Relaxed crystal structures

Bi2Ga2Se5 (P-3m1), relaxed in r2SCAN+D4:
{"group": "P-3m1", "cell": {"a": 3.978, "c": 17.988}, "sites": [["Se", "1a", 0, 0, 0], ["Bi", "2d", "1/3", "2/3", 0.1115], ["Se", "2d", "2/3", "1/3", 0.2022], ["Se", "2d", "1/3", "2/3", 0.3745], ["Ga", "2c", 0, 0, 0.4326]]}

Bi2PtTe2Se3 (P-3m1), relaxed in r2SCAN+D4:
{"group": "P-3m1", "cell": {"a": 4.078, "c": 15.673}, "sites": [["Se", "1a", 0, 0, 0], ["Bi", "2d", "1/3", "2/3", 0.1251], ["Se", "2d", "2/3", "1/3", 0.2266], ["Te", "2d", "1/3", "2/3", 0.4143], ["Pt", "1b", 0, 0, 0.5]]}

Bi2PtSe2S3 (P-3m1), relaxed in r2SCAN+D4:
{"group": "P-3m1", "cell": {"a": 3.878, "c": 14.982}, "sites": [["S", "1a", 0, 0, 0], ["Bi", "2d", "1/3", "2/3", 0.1282], ["S", "2d", "2/3", "1/3", 0.2287], ["Se", "2d", "1/3", "2/3", 0.4185], ["Pt", "1b", 0, 0, 0.5]]}

Bi2PtTeSe4 (P3m1), relaxed in r2SCAN+D4:
{"group": "P3m1", "cell": {"a": 4.014, "c": 15.532}, "sites": [["Se", "1a", 0, 0, 0], ["Bi", "1b", "1/3", "2/3", 0.1267], ["Se", "1c", "2/3", "1/3", 0.2316], ["Te", "1b", "1/3", "2/3", 0.4249], ["Pt", "1a", 0, 0, 0.5095], ["Se", "1c", "2/3", "1/3", 0.5881], ["Se", "1b", "1/3", "2/3", 0.7667], ["Bi", "1c", "2/3", "1/3", 0.8704]]}

Bi2Sb2Si2Se3 (P-3m1), relaxed in r2SCAN+D4:
{"group": "P-3m1", "cell": {"a": 4.07, "c": 18.097}, "sites": [["Se", "1a", 0, 0, 0], ["Bi", "2d", "1/3", "2/3", 0.1088], ["Se", "2d", "2/3", "1/3", 0.1968], ["Sb", "2d", "1/3", "2/3", 0.3718], ["Si", "2c", 0, 0, 0.4359]]}

Bi2Ge2Sb2Se3 (P-3m1), relaxed in r2SCAN+D4:
{"group": "P-3m1", "cell": {"a": 4.118, "c": 18.078}, "sites": [["Se", "1a", 0, 0, 0], ["Bi", "2d", "1/3", "2/3", 0.1078], ["Se", "2d", "2/3", "1/3", 0.1946], ["Sb", "2d", "1/3", "2/3", 0.3661], ["Ge", "2c", 0, 0, 0.4327]]}

Bi2Si2Se3I2 (P-3m1), relaxed in r2SCAN+D4:
{"group": "P-3m1", "cell": {"a": 4.077, "c": 19.11}, "sites": [["Se", "1a", 0, 0, 0], ["Bi", "2d", "1/3", "2/3", 0.1029], ["Se", "2d", "2/3", "1/3", 0.186], ["I", "2d", "1/3", "2/3", 0.3534], ["Si", "2d", "1/3", "2/3", 0.4824]]}

Bi2Ge2As2Se3 (P-3m1), relaxed in r2SCAN+D4:
{"group": "P-3m1", "cell": {"a": 3.957, "c": 17.797}, "sites": [["Se", "1a", 0, 0, 0], ["Bi", "2d", "1/3", "2/3", 0.1132], ["Se", "2d", "2/3", "1/3", 0.2058], ["As", "2d", "1/3", "2/3", 0.3724], ["Ge", "2c", 0, 0, 0.4315]]}
